Relaxed structures from a DFT study of P on Ga's site in GaAs (F-43m)

They can include metastable forms and reference structures, such as a clean host or a free molecule. Learned potentials proposed many of the starting structures, and made any amorphous part.

A periodic cell (As128Ga127P, charge +2), relaxed in DD-r2SCAN (8.6% exact exchange):
256
Lattice="-11.3151 11.3151 11.3151 11.3151 -11.3151 11.3151 11.3151 11.3151 -11.3151" pbc="T T T"
Ga 11.25 8.475 -8.475
Ga 8.474 11.251 -8.475
As 7.063 7.064 -7.064
As 12.729 7.093 -7.093
As 7.092 12.73 -7.093
As 9.894 9.895 -7.043
Ga 11.304 5.667 -5.666
Ga 5.665 11.305 -5.666
Ga 5.647 5.648 -5.648
Ga 8.467 8.468 -5.635
As 12.726 4.253 -4.253
As 4.252 12.727 -4.253
As 7.065 4.238 -4.237
As 4.237 7.066 -4.237
As 9.897 7.068 -4.236
As 7.067 9.899 -4.236
Ga 5.658 2.821 -2.821
Ga 11.312 2.835 -2.835
Ga 16.95 2.847 -2.846
Ga 2.82 5.66 -2.821
Ga 8.48 5.651 -2.822
Ga 14.136 5.664 -2.834
Ga 5.65 8.481 -2.822
Ga 11.31 8.484 -2.821
Ga 2.834 11.313 -2.835
Ga 8.484 11.311 -2.821
Ga 5.663 14.137 -2.834
Ga 2.845 16.951 -2.846
As 1.372 1.373 -1.372
As 7.08 1.415 -1.415
As 12.724 1.418 -1.418
As 18.357 1.419 -1.419
As 4.22 4.222 -1.415
As 9.901 4.243 -1.414
As 15.55 4.247 -1.416
As 1.414 7.081 -1.415
As 7.06 7.062 -1.412
As 12.728 7.072 -1.413
As 4.242 9.902 -1.414
As 9.896 9.897 -1.41
As 1.417 12.725 -1.418
As 7.071 12.729 -1.413
As 4.246 15.551 -1.416
As 1.418 18.358 -1.419
P -0.001 0 0
Ga 5.682 0 0
Ga 11.314 0 0
Ga 16.946 0 0
Ga 8.493 2.83 0.004
Ga 14.135 2.83 -0.004
Ga 5.647 5.648 0.01
Ga -0.001 5.684 0
Ga 11.314 5.657 0
Ga 2.829 8.494 0.004
Ga 8.479 8.48 0.002
Ga -0.001 11.315 0
Ga 5.656 11.315 0
Ga 2.829 14.136 -0.004
Ga -0.001 16.947 0
Ga 2.839 2.84 0.064
As 1.372 -1.373 1.373
As 7.08 -1.415 1.415
As 12.724 -1.418 1.418
As 18.357 -1.42 1.42
As -1.374 1.373 1.373
As 4.271 1.419 1.42
As 9.904 1.418 1.418
As 15.548 1.415 1.415
As 7.078 4.247 1.417
As 12.727 4.243 1.414
As 1.418 4.272 1.42
As -1.416 7.081 1.415
As 4.246 7.079 1.417
As 9.9 7.072 1.413
As 1.417 9.905 1.418
As 7.071 9.901 1.413
As -1.419 12.725 1.418
As 4.242 12.728 1.414
As 1.414 15.549 1.415
As -1.421 18.358 1.42
Ga 5.659 -2.821 2.821
Ga 11.312 -2.835 2.835
Ga 16.95 -2.847 2.847
Ga 8.493 0.004 2.831
Ga 14.135 -0.004 2.831
Ga 2.839 0.064 2.841
Ga 0.063 2.84 2.84
Ga 5.678 2.846 2.847
Ga 11.316 2.835 2.835
Ga 16.969 2.821 2.821
Ga -2.822 5.659 2.821
Ga 2.845 5.679 2.847
Ga 8.492 5.664 2.834
Ga 14.148 5.651 2.823
Ga 0.003 8.494 2.831
Ga 5.663 8.493 2.834
Ga 11.318 8.485 2.821
Ga -2.836 11.313 2.835
Ga 2.834 11.317 2.835
Ga 8.483 11.319 2.821
Ga -0.005 14.136 2.831
Ga 5.65 14.149 2.823
Ga -2.848 16.951 2.847
Ga 2.82 16.971 2.821
As 7.065 -4.238 4.238
As 4.22 -1.415 4.222
As 9.901 -1.414 4.243
As 15.55 -1.417 4.247
As 7.078 1.416 4.247
As 12.727 1.414 4.243
As -1.416 4.221 4.222
As 15.563 4.238 4.238
As -4.239 7.066 4.238
As 1.415 7.079 4.248
As 7.076 7.077 4.25
As 12.73 7.068 4.236
As -1.415 9.902 4.243
As 9.899 9.9 4.234
As 1.413 12.728 4.243
As 7.067 12.731 4.237
As -1.418 15.551 4.248
As 4.237 15.564 4.238
As 12.726 -4.254 4.254
As 1.418 1.419 4.272
As 4.25 4.251 4.251
As 9.902 4.253 4.254
As 4.252 9.903 4.254
As -4.255 12.727 4.254
Ga 5.647 -5.648 5.648
Ga 5.647 0.009 5.649
Ga -5.649 5.648 5.648
Ga 0.008 5.648 5.649
Ga 11.304 -5.667 5.667
Ga 2.82 -2.821 5.66
Ga 8.48 -2.823 5.651
Ga 14.136 -2.834 5.665
Ga -0.001 0 5.684
Ga 11.314 0 5.658
Ga -2.822 2.821 5.66
Ga 2.845 2.846 5.679
Ga 8.492 2.834 5.664
Ga 14.148 2.822 5.651
Ga 5.666 5.667 5.667
Ga 11.323 5.667 5.667
Ga -2.824 8.481 5.651
Ga 2.833 8.493 5.664
Ga 8.493 8.494 5.656
Ga -5.668 11.305 5.667
Ga -0.001 11.315 5.658
Ga 5.666 11.325 5.667
Ga -2.835 14.137 5.665
Ga 2.821 14.149 5.651
As 7.063 -7.064 7.064
As 12.729 -7.094 7.094
As 4.237 -4.238 7.066
As 9.897 -4.236 7.068
As 1.414 -1.415 7.082
As 7.06 -1.412 7.062
As 12.728 -1.413 7.072
As -1.416 1.415 7.081
As 4.246 1.416 7.079
As 9.9 1.413 7.072
As -4.239 4.238 7.066
As 1.415 4.247 7.079
As 7.076 4.249 7.078
As 12.73 4.236 7.068
As -7.065 7.064 7.064
As -1.413 7.062 7.062
As 4.248 7.077 7.078
As 9.899 7.093 7.094
As -4.237 9.899 7.068
As 1.412 9.901 7.072
As 7.092 9.9 7.094
As -7.095 12.73 7.094
As -1.414 12.729 7.072
As 4.235 12.732 7.068
Ga 11.25 -8.475 8.475
Ga 8.467 -5.636 8.469
Ga 5.65 -2.822 8.481
Ga 11.31 -2.821 8.485
Ga 2.829 0.004 8.494
Ga 8.479 0.002 8.48
Ga 0.003 2.83 8.494
Ga 5.663 2.834 8.493
Ga 11.318 2.821 8.485
Ga -2.824 5.651 8.481
Ga 2.833 5.664 8.493
Ga 8.493 5.655 8.494
Ga -5.637 8.469 8.469
Ga 0.001 8.48 8.481
Ga 5.654 8.494 8.494
Ga 11.378 8.475 8.475
Ga -8.476 11.251 8.475
Ga -2.822 11.311 8.485
Ga 2.82 11.319 8.485
Ga 8.474 11.379 8.475
As 9.894 -7.043 9.896
As 7.067 -4.236 9.899
As 4.242 -1.414 9.902
As 9.896 -1.41 9.898
As 1.417 1.418 9.905
As 7.071 1.413 9.901
As -1.415 4.243 9.902
As 9.899 4.234 9.9
As 4.252 4.253 9.903
As -4.237 7.068 9.899
As 1.412 7.072 9.901
As 7.092 7.093 9.9
As -7.044 9.896 9.896
As -1.411 9.897 9.898
As 4.233 9.9 9.9
As 9.941 9.942 9.942
Ga 8.474 -8.475 11.251
Ga 5.666 -5.667 11.306
Ga 2.834 -2.835 11.313
Ga 8.483 -2.821 11.311
Ga -0.001 0 11.315
Ga 5.656 0 11.315
Ga -2.836 2.835 11.313
Ga 2.834 2.835 11.317
Ga 8.483 2.821 11.319
Ga -5.668 5.667 11.306
Ga -0.001 5.657 11.315
Ga 5.665 5.667 11.325
Ga -8.476 8.475 11.251
Ga -2.822 8.485 11.311
Ga 2.82 8.485 11.319
Ga 8.474 8.475 11.379
As 7.092 -7.094 12.73
As 4.252 -4.253 12.728
As 1.417 -1.418 12.726
As 7.071 -1.413 12.729
As -1.419 1.418 12.726
As 4.242 1.414 12.728
As 1.413 4.243 12.728
As 7.067 4.236 12.732
As -4.255 4.253 12.728
As -7.095 7.093 12.73
As -1.414 7.072 12.729
As 4.235 7.068 12.732
Ga 5.663 -2.834 14.138
Ga 2.829 -0.004 14.136
Ga -0.005 2.83 14.136
Ga 5.65 2.822 14.149
Ga -2.835 5.664 14.138
Ga 2.821 5.651 14.149
As 1.414 1.415 15.549
As 4.246 -1.416 15.552
As -1.418 4.247 15.551
As 4.237 4.238 15.565
Ga -0.001 0 16.947
Ga 2.845 -2.847 16.951
Ga -2.848 2.846 16.951
Ga 2.82 2.821 16.971
As 1.418 -1.419 18.359
As -1.421 1.419 18.359

A periodic cell (As128Ga127P, charge +1, net moment 1 μB), relaxed in DD-r2SCAN (8.6% exact exchange):
256
Lattice="-11.3151 11.3151 11.3151 11.3151 -11.3151 11.3151 11.3151 11.3151 -11.3151" pbc="T T T"
As 9.901 9.901 -7.076
Ga 5.66 5.661 -5.659
Ga 8.486 8.486 -5.672
Ga 14.142 8.482 -5.656
Ga 11.311 11.312 -5.659
Ga 8.481 14.142 -5.656
As 9.903 7.069 -4.258
As 7.069 9.903 -4.258
As 7.07 4.25 -4.236
As 4.249 7.071 -4.236
As 12.723 9.902 -4.236
As 9.901 12.723 -4.236
Ga 5.66 2.827 -2.825
Ga 8.52 5.645 -2.841
Ga 14.155 5.648 -2.838
Ga 2.826 5.661 -2.825
Ga 5.645 8.52 -2.841
Ga 11.327 8.452 -2.841
Ga 8.452 11.327 -2.841
Ga 5.648 14.155 -2.838
As 1.417 1.417 -1.413
As 18.387 1.414 -1.413
As 4.249 4.25 -1.415
As 9.903 4.228 -1.416
As 15.561 4.241 -1.415
As 7.067 7.067 -1.419
As 12.744 7.069 -1.416
As 4.227 9.903 -1.416
As 9.905 9.905 -1.419
As 7.069 12.745 -1.416
As 4.24 15.562 -1.415
As 1.414 18.387 -1.413
Ga 0.001 0.002 0.001
Ga 5.656 -0.004 0.002
Ga 16.97 0.002 -0.001
Ga 2.83 2.83 0.005
Ga 8.486 2.814 0
Ga 14.142 2.83 -0.004
Ga 5.645 5.645 0.034
Ga 11.327 5.645 -0.033
Ga -0.005 5.656 0.002
Ga 2.814 8.486 0
P 8.486 8.486 0.001
Ga 5.644 11.328 -0.033
Ga 2.829 14.143 -0.004
Ga 0.001 16.971 -0.001
As 1.414 -1.415 1.414
As 7.07 -1.416 1.416
As 12.729 -1.415 1.414
As 18.386 -1.413 1.413
As -1.415 1.414 1.414
As 4.24 1.411 1.416
As 9.901 1.409 1.415
As 15.555 1.417 1.414
As 1.41 4.241 1.416
As 7.069 4.228 1.417
As 12.723 4.249 1.416
As -1.417 7.071 1.416
As 4.227 7.07 1.417
As 9.906 7.066 1.42
As 1.409 9.901 1.415
As 7.065 9.906 1.42
As -1.416 12.729 1.414
As 4.249 12.723 1.416
As 1.417 15.555 1.414
As -1.414 18.386 1.413
Ga 5.655 -2.83 2.831
Ga 11.316 -2.828 2.831
Ga 16.971 -2.827 2.825
Ga 2.825 -0.003 2.831
Ga 8.484 -0.004 2.83
Ga 14.14 0.002 2.826
Ga 19.799 0.001 2.825
Ga -0.004 2.826 2.831
Ga 5.648 2.817 2.838
Ga 11.311 2.827 2.826
Ga 16.97 2.832 2.826
Ga 2.817 5.648 2.838
Ga 8.452 5.645 2.842
Ga -2.83 5.656 2.831
Ga 14.145 5.661 2.826
Ga -0.005 8.484 2.83
Ga 5.644 8.453 2.842
Ga 11.327 8.52 2.841
Ga -2.828 11.317 2.831
Ga 2.826 11.312 2.826
Ga 8.519 11.327 2.841
Ga 0.002 14.141 2.826
Ga 5.66 14.146 2.826
Ga -2.827 16.972 2.825
Ga 2.831 16.97 2.826
Ga 0 19.799 2.825
As 7.072 -4.242 4.244
As 12.732 -4.242 4.247
As 4.24 -1.415 4.246
As 9.9 -1.415 4.244
As 15.555 -1.414 4.24
As 1.411 1.412 4.246
As 7.071 1.411 4.246
As 12.726 1.417 4.241
As 18.386 1.417 4.24
As -1.416 4.24 4.246
As 4.239 4.239 4.247
As 9.901 4.249 4.237
As 15.555 4.246 4.241
As -4.243 7.072 4.244
As 1.41 7.071 4.246
As 12.722 7.071 4.237
As -1.416 9.9 4.244
As 4.249 9.902 4.237
As -4.243 12.732 4.247
As 1.416 12.727 4.241
As 7.07 12.723 4.237
As -1.414 15.556 4.24
As 4.245 15.556 4.241
As 1.416 18.386 4.24
As 7.069 7.07 4.259
As 9.902 9.903 4.258
Ga 16.963 0.009 5.646
Ga 0.009 16.963 5.646
Ga 11.317 -5.654 5.661
Ga 8.486 -2.829 5.658
Ga 14.145 -2.824 5.659
Ga 5.655 -0.003 5.661
Ga 11.311 0.002 5.655
Ga 2.823 2.824 5.663
Ga 8.481 2.83 5.657
Ga 14.139 2.834 5.653
Ga 5.648 5.648 5.669
Ga -0.004 5.655 5.661
Ga 11.311 5.661 5.66
Ga -2.829 8.486 5.658
Ga 2.83 8.482 5.657
Ga 8.486 8.486 5.672
Ga -5.655 11.317 5.661
Ga 0.002 11.312 5.655
Ga 5.66 11.312 5.66
Ga -2.825 14.145 5.659
Ga 2.833 14.139 5.653
As 12.731 -7.069 7.075
As 4.246 -4.244 7.07
As 9.899 -4.243 7.072
As 7.072 -1.415 7.072
As 12.725 -1.414 7.07
As 4.24 1.412 7.075
As 9.899 1.417 7.069
As 15.554 1.418 7.068
As -4.245 4.247 7.07
As 1.411 4.241 7.075
As 7.071 4.241 7.076
As 12.726 4.246 7.07
As -1.415 7.073 7.072
As 4.24 7.071 7.076
As 9.901 7.071 7.077
As 15.555 7.073 7.069
As -4.243 9.9 7.072
As 1.417 9.9 7.069
As 7.071 9.901 7.077
As -7.07 12.732 7.075
As -1.414 12.726 7.07
As 4.245 12.727 7.07
As 1.418 15.554 7.068
As 7.072 15.555 7.069
Ga 11.317 -8.483 8.49
Ga 8.487 -5.659 8.485
Ga 5.661 -2.831 8.486
Ga 11.31 -2.827 8.486
Ga 2.83 -0.003 8.49
Ga 8.485 0.002 8.485
Ga 14.132 0.009 8.477
Ga -0.004 2.831 8.49
Ga 5.655 2.826 8.49
Ga 11.311 2.832 8.485
Ga -2.831 5.662 8.486
Ga 2.825 5.655 8.49
Ga 8.484 5.656 8.491
Ga 14.14 5.661 8.485
Ga -5.66 8.487 8.485
Ga 0.001 8.485 8.485
Ga 5.656 8.484 8.491
Ga 11.316 8.488 8.491
Ga -8.484 11.317 8.49
Ga -2.827 11.311 8.486
Ga 2.831 11.312 8.485
Ga 8.488 11.316 8.491
Ga 0.009 14.132 8.477
Ga 5.66 14.141 8.485
As 9.899 -7.072 9.901
As 7.073 -4.244 9.9
As 12.724 -4.244 9.901
As 4.248 -1.414 9.901
As 9.898 -1.413 9.9
As 1.407 1.408 9.9
As 7.072 1.414 9.901
As 12.725 1.417 9.9
As -1.414 4.248 9.901
As 4.24 4.24 9.902
As 9.9 4.243 9.902
As -4.245 7.074 9.9
As 1.414 7.073 9.901
As 7.07 7.071 9.903
As -7.072 9.9 9.901
As -1.414 9.899 9.9
As 4.243 9.9 9.902
As 9.901 9.902 9.903
As -4.244 12.724 9.901
As 1.416 12.726 9.9
Ga 8.486 -8.486 11.315
Ga 5.661 -5.659 11.313
Ga 2.843 -2.829 11.315
Ga 8.486 -2.829 11.315
Ga 0.012 0.012 11.349
Ga 5.661 0.001 11.318
Ga 11.31 0.001 11.313
Ga -2.829 2.843 11.315
Ga 2.827 2.827 11.32
Ga 8.486 2.829 11.315
Ga -5.659 5.662 11.313
Ga 0 5.662 11.318
Ga 5.655 5.656 11.316
Ga -8.487 8.486 11.315
Ga -2.829 8.486 11.315
Ga 2.828 8.486 11.315
Ga 8.486 8.486 11.315
Ga 0 11.311 11.313
As 7.072 -7.072 12.729
As 4.248 -4.244 12.73
As 1.429 -1.412 12.732
As 7.073 -1.413 12.731
As -1.413 1.429 12.732
As 4.246 1.417 12.731
As -4.244 4.248 12.73
As 1.416 4.247 12.731
As 7.072 4.243 12.729
As -7.072 7.073 12.729
As -1.414 7.074 12.731
As 4.243 7.072 12.729
Ga 5.661 -2.827 14.145
Ga 5.66 2.832 14.146
Ga -2.827 5.662 14.145
Ga 2.831 5.661 14.146
Ga 2.84 0.009 14.153
Ga 0.009 2.84 14.153
As 4.246 -1.414 15.561
As 1.418 1.418 15.562
As -1.414 4.247 15.561
As 4.245 4.246 15.561
As 7.071 7.071 15.554
Ga 5.655 -5.654 16.97
Ga 2.827 -2.824 16.972
Ga 0.009 0.009 16.984
Ga -2.825 2.827 16.972
Ga 2.833 2.834 16.978
Ga -5.655 5.655 16.97
As 1.416 -1.414 18.391
As -1.414 1.417 18.391

A periodic cell (As128Ga127P), relaxed in DD-r2SCAN (8.6% exact exchange):
256
Lattice="-11.3151 11.3151 11.3151 11.3151 -11.3151 11.3151 11.3151 11.3151 -11.3151" pbc="T T T"
As 12.723 7.1 -7.101
As 9.899 9.899 -7.052
As 7.099 12.724 -7.101
Ga 8.476 8.476 -5.651
As 12.729 4.252 -4.253
As 4.252 12.729 -4.253
As 9.901 7.07 -4.243
As 15.555 7.068 -4.244
As 7.069 9.901 -4.243
As 12.729 9.898 -4.24
As 9.897 12.73 -4.24
As 7.068 15.555 -4.244
Ga 5.658 2.828 -2.828
Ga 11.316 2.833 -2.835
Ga 2.828 5.659 -2.828
Ga 8.486 5.654 -2.829
Ga 14.146 5.653 -2.827
Ga 5.653 8.486 -2.829
Ga 11.314 8.484 -2.826
Ga 8.483 11.315 -2.826
Ga 5.652 14.147 -2.827
As 1.427 1.427 -1.389
As 12.729 1.416 -1.418
As 9.903 4.243 -1.415
As 15.564 4.235 -1.416
As 4.275 4.276 -1.422
As 7.083 7.083 -1.418
As 12.731 7.069 -1.414
As 4.243 9.903 -1.415
As 9.903 9.904 -1.414
As 7.068 12.732 -1.414
As 4.235 15.564 -1.416
Ga 19.796 2.809 -0.07
Ga 2.808 19.796 -0.07
Ga 5.668 0.009 0.01
Ga 11.317 0.002 0.002
Ga 16.978 -0.001 0
Ga 8.489 2.829 -0.001
Ga 14.144 2.827 -0.001
Ga 2.874 2.874 0.002
Ga 16.985 5.642 0
Ga 0.009 5.668 0.01
Ga 5.677 5.678 0.004
Ga 11.315 5.658 0.002
Ga 2.829 8.489 -0.001
Ga 8.492 8.493 0.003
Ga 14.147 8.48 0.002
Ga 0.001 11.318 0.002
Ga 5.657 11.316 0.002
Ga 2.827 14.144 -0.001
Ga 8.479 14.148 0.002
Ga -0.001 16.979 0
Ga 5.641 16.986 0
P 0.76 0.761 0.761
As 1.427 -1.389 1.428
As 12.729 -1.418 1.416
As -1.39 1.427 1.428
As 4.257 1.421 1.422
As 9.901 1.414 1.414
As 15.557 1.41 1.41
As 7.078 4.246 1.413
As 12.73 4.241 1.413
As 18.414 4.213 1.409
As 1.421 4.257 1.422
As 4.245 7.079 1.413
As 9.902 7.073 1.415
As 1.413 9.901 1.414
As 7.073 9.903 1.415
As 12.73 9.897 1.415
As 4.24 12.73 1.413
As 9.896 12.731 1.415
As 1.409 15.557 1.41
As 4.213 18.415 1.409
Ga 5.658 -2.829 2.829
Ga 11.316 -2.835 2.833
Ga 19.796 -0.07 2.809
Ga 8.489 -0.001 2.829
Ga 14.144 -0.002 2.827
Ga 5.67 2.833 2.834
Ga 11.314 2.828 2.828
Ga 16.975 2.82 2.82
Ga -2.829 5.659 2.829
Ga 2.833 5.67 2.834
Ga 8.489 5.658 2.829
Ga 14.145 5.654 2.828
Ga -0.002 8.489 2.829
Ga 5.657 8.49 2.829
Ga 11.314 8.487 2.833
Ga 2.828 11.315 2.828
Ga 8.487 11.314 2.833
Ga -0.002 14.144 2.827
Ga 5.653 14.146 2.828
Ga 2.819 16.975 2.82
Ga -0.071 19.796 2.809
Ga 2.874 0.001 2.875
Ga 0.001 2.874 2.875
As 9.903 -1.416 4.244
As 15.564 -1.416 4.235
As 7.078 1.413 4.246
As 12.73 1.413 4.241
As 4.242 4.242 4.242
As 9.902 4.241 4.241
As 15.564 4.238 4.238
As 1.412 7.079 4.246
As 7.066 7.067 4.235
As 12.729 7.067 4.241
As -1.416 9.903 4.244
As 4.241 9.903 4.241
As 9.897 9.897 4.248
As 1.412 12.73 4.241
As 7.066 12.729 4.241
As -1.416 15.564 4.235
As 4.237 15.565 4.238
As 12.729 -4.253 4.253
As 4.275 -1.423 4.276
As 1.421 1.421 4.258
As -1.423 4.276 4.276
As -4.254 12.729 4.253
Ga 16.985 0 5.642
Ga -0.001 16.986 5.642
Ga 2.828 -2.829 5.659
Ga 8.486 -2.829 5.654
Ga 14.146 -2.827 5.653
Ga 0.009 0.009 5.668
Ga 5.677 0.004 5.678
Ga 11.315 0.001 5.658
Ga -2.829 2.828 5.659
Ga 2.833 2.833 5.671
Ga 8.489 2.829 5.658
Ga 14.145 2.828 5.654
Ga 0.004 5.678 5.678
Ga 5.655 5.656 5.656
Ga 11.31 5.658 5.659
Ga 16.97 5.656 5.656
Ga -2.83 8.486 5.654
Ga 2.828 8.49 5.658
Ga 8.475 8.475 5.656
Ga 14.131 8.485 5.663
Ga 0.001 11.316 5.658
Ga 5.658 11.31 5.659
Ga -2.828 14.147 5.653
Ga 2.827 14.146 5.654
Ga 8.484 14.131 5.663
Ga 5.655 16.971 5.656
As 12.723 -7.102 7.1
As 9.901 -4.243 7.07
As 15.555 -4.244 7.069
As 7.083 -1.418 7.084
As 12.731 -1.414 7.069
As 4.245 1.413 7.079
As 9.902 1.415 7.073
As 1.412 4.246 7.079
As 7.066 4.235 7.067
As 12.729 4.241 7.067
As -1.419 7.083 7.084
As 4.234 7.067 7.067
As 9.89 7.063 7.064
As 15.554 7.069 7.069
As -4.244 9.901 7.07
As 1.414 9.903 7.073
As 7.063 9.89 7.064
As 12.688 9.865 7.08
As -7.102 12.724 7.1
As -1.415 12.732 7.069
As 4.24 12.729 7.067
As 9.864 12.689 7.08
As -4.245 15.555 7.069
As 7.069 15.554 7.069
Ga 8.476 -5.651 8.477
Ga 5.653 -2.829 8.487
Ga 11.314 -2.826 8.484
Ga 2.829 -0.001 8.49
Ga 8.492 0.002 8.493
Ga 14.147 0.002 8.48
Ga -0.002 2.829 8.49
Ga 5.657 2.829 8.49
Ga 11.314 2.833 8.488
Ga -2.83 5.654 8.487
Ga 2.828 5.658 8.49
Ga 8.475 5.656 8.476
Ga 14.13 5.663 8.485
Ga -5.652 8.476 8.477
Ga 0.002 8.493 8.493
Ga 5.655 8.475 8.476
Ga 11.194 8.531 8.532
Ga 8.531 11.194 8.532
Ga -2.827 11.315 8.484
Ga 2.832 11.314 8.488
Ga 5.662 14.131 8.485
As 9.899 -7.052 9.9
As 7.069 -4.243 9.902
As 12.729 -4.24 9.898
As 4.243 -1.416 9.903
As 9.904 -1.414 9.904
As 1.413 1.414 9.901
As 7.073 1.415 9.903
As 12.73 1.415 9.897
As -1.416 4.243 9.903
As 4.241 4.241 9.903
As 9.897 4.248 9.898
As -4.244 7.07 9.902
As 1.414 7.073 9.903
As 7.063 7.063 9.891
As 12.688 7.08 9.865
As -7.053 9.899 9.9
As -1.414 9.904 9.904
As 4.247 9.897 9.898
As -4.241 12.73 9.898
As 7.079 12.689 9.865
As 10.023 10.024 10.024
Ga 8.531 8.531 11.195
Ga 8.484 -2.826 11.315
Ga 0.001 0.002 11.318
Ga 5.657 0.001 11.316
Ga 2.828 2.828 11.315
Ga 8.487 2.832 11.314
Ga 0.001 5.658 11.316
Ga 5.658 5.658 11.31
Ga -2.827 8.484 11.315
Ga 2.832 8.487 11.314
As 4.252 -4.253 12.729
As 9.897 -4.24 12.73
As 7.068 -1.414 12.732
As 4.241 1.413 12.731
As 9.896 1.415 12.731
As 1.412 4.241 12.731
As 7.066 4.241 12.73
As -4.254 4.252 12.729
As -1.415 7.069 12.732
As 4.24 7.067 12.73
As 9.864 7.08 12.689
As -4.241 9.898 12.73
As 7.079 9.865 12.689
Ga 5.652 -2.827 14.147
Ga 2.827 -0.002 14.145
Ga 8.48 0.002 14.148
Ga -0.002 2.827 14.145
Ga 5.653 2.828 14.146
Ga -2.828 5.653 14.147
Ga 2.827 5.654 14.146
Ga 8.484 5.663 14.131
Ga 5.662 8.485 14.131
As 7.068 -4.244 15.556
As 4.235 -1.416 15.565
As 1.409 1.41 15.558
As -1.416 4.235 15.565
As 4.237 4.238 15.565
As -4.244 7.068 15.556
As 7.069 7.069 15.554
Ga -0.001 -0.001 16.979
Ga 5.641 0 16.986
Ga 2.819 2.82 16.976
Ga -0.001 5.642 16.986
Ga 5.655 5.656 16.971
Ga 2.808 -0.07 19.797
Ga -0.071 2.808 19.797
